Relaxed structures: YRh2P2

A uniaxial stress strained YRh2P2 along [001]. Positive strain is tensile. Indices refer to the conventional cell of the ordered crystal (P4/nmm). The atoms and the rest of the lattice relaxed, so that the only stress is the imposed one.

YRh2P2 (P4/nmm), relaxed in PBEsol (GPAW):
{"group": "P4/nmm", "origin": 2, "cell": {"a": 4.071, "c": 9.451}, "sites": [["P", "2b", 0.25, 0.75, 0.5], ["P", "2c", 0.25, 0.25, 0.1396], ["Rh", "2a", 0.25, 0.75, 0], ["Rh", "2c", 0.25, 0.25, 0.3842], ["Y", "2c", 0.25, 0.25, 0.7423]]}

YRh2P2 (P4/nmm), -2% uniaxial strain along [001], relaxed in r2SCAN (VASP):
{"group": "P4/nmm", "origin": 2, "cell": {"a": 4.13, "c": 9.266}, "sites": [["P", "2b", 0.25, 0.75, 0.5], ["P", "2c", 0.25, 0.25, 0.1387], ["Rh", "2a", 0.25, 0.75, 0], ["Rh", "2c", 0.25, 0.25, 0.3877], ["Y", "2c", 0.25, 0.25, 0.7406]]}

YRh2P2 (P4/nmm), -2% uniaxial strain along [001], relaxed in PBEsol (GPAW):
{"group": "P4/nmm", "origin": 2, "cell": {"a": 4.102, "c": 9.263}, "sites": [["P", "2b", 0.25, 0.75, 0.5], ["P", "2c", 0.25, 0.25, 0.1387], ["Rh", "2a", 0.25, 0.75, 0], ["Rh", "2c", 0.25, 0.25, 0.3858], ["Y", "2c", 0.25, 0.25, 0.7408]]}

YRh2P2 (P4/nmm), -1% uniaxial strain along [001], relaxed in r2SCAN (VASP):
{"group": "P4/nmm", "origin": 2, "cell": {"a": 4.115, "c": 9.361}, "sites": [["P", "2b", 0.25, 0.75, 0.5], ["P", "2c", 0.25, 0.25, 0.1392], ["Rh", "2a", 0.25, 0.75, 0], ["Rh", "2c", 0.25, 0.25, 0.3871], ["Y", "2c", 0.25, 0.25, 0.7412]]}

YRh2P2 (P4/nmm), -1% uniaxial strain along [001], relaxed in PBEsol (GPAW):
{"group": "P4/nmm", "origin": 2, "cell": {"a": 4.087, "c": 9.357}, "sites": [["P", "2b", 0.25, 0.75, 0.5], ["P", "2c", 0.25, 0.25, 0.1392], ["Rh", "2a", 0.25, 0.75, 0], ["Rh", "2c", 0.25, 0.25, 0.385], ["Y", "2c", 0.25, 0.25, 0.7415]]}

YRh2P2 (P4/nmm), +1% uniaxial strain along [001], relaxed in r2SCAN (VASP):
{"group": "P4/nmm", "origin": 2, "cell": {"a": 4.084, "c": 9.55}, "sites": [["P", "2b", 0.25, 0.75, 0.5], ["P", "2c", 0.25, 0.25, 0.1401], ["Rh", "2a", 0.25, 0.75, 0], ["Rh", "2c", 0.25, 0.25, 0.3855], ["Y", "2c", 0.25, 0.25, 0.7428]]}

YRh2P2 (P4/nmm), +1% uniaxial strain along [001], relaxed in PBEsol (GPAW):
{"group": "P4/nmm", "origin": 2, "cell": {"a": 4.056, "c": 9.546}, "sites": [["P", "2b", 0.25, 0.75, 0.5], ["P", "2c", 0.25, 0.25, 0.14], ["Rh", "2a", 0.25, 0.75, 0], ["Rh", "2c", 0.25, 0.25, 0.3833], ["Y", "2c", 0.25, 0.25, 0.7433]]}

YRh2P2 (P4/nmm), +2% uniaxial strain along [001], relaxed in r2SCAN (VASP):
{"group": "P4/nmm", "origin": 2, "cell": {"a": 4.069, "c": 9.644}, "sites": [["P", "2b", 0.25, 0.75, 0.5], ["P", "2c", 0.25, 0.25, 0.1404], ["Rh", "2a", 0.25, 0.75, 0], ["Rh", "2c", 0.25, 0.25, 0.3845], ["Y", "2c", 0.25, 0.25, 0.744]]}

YRh2P2 (P4/nmm), +2% uniaxial strain along [001], relaxed in PBEsol (GPAW):
{"group": "P4/nmm", "origin": 2, "cell": {"a": 4.041, "c": 9.641}, "sites": [["P", "2b", 0.25, 0.75, 0.5], ["P", "2c", 0.25, 0.25, 0.1403], ["Rh", "2a", 0.25, 0.75, 0], ["Rh", "2c", 0.25, 0.25, 0.3826], ["Y", "2c", 0.25, 0.25, 0.7443]]}

YRh2P2 (P4/nmm), +2% uniaxial strain along [001], other dimensions held, relaxed in r2SCAN (VASP):
{"group": "P4/nmm", "origin": 2, "cell": {"a": 4.1, "c": 9.644}, "sites": [["P", "2b", 0.25, 0.75, 0.5], ["P", "2c", 0.25, 0.25, 0.1401], ["Rh", "2a", 0.25, 0.75, 0], ["Rh", "2c", 0.25, 0.25, 0.3855], ["Y", "2c", 0.25, 0.25, 0.7431]]}

YRh2P2 (P4/nmm), +2% uniaxial strain along [001], other dimensions held, relaxed in PBEsol (GPAW):
{"group": "P4/nmm", "origin": 2, "cell": {"a": 4.071, "c": 9.641}, "sites": [["P", "2b", 0.25, 0.75, 0.5], ["P", "2c", 0.25, 0.25, 0.14], ["Rh", "2a", 0.25, 0.75, 0], ["Rh", "2c", 0.25, 0.25, 0.3832], ["Y", "2c", 0.25, 0.25, 0.7436]]}
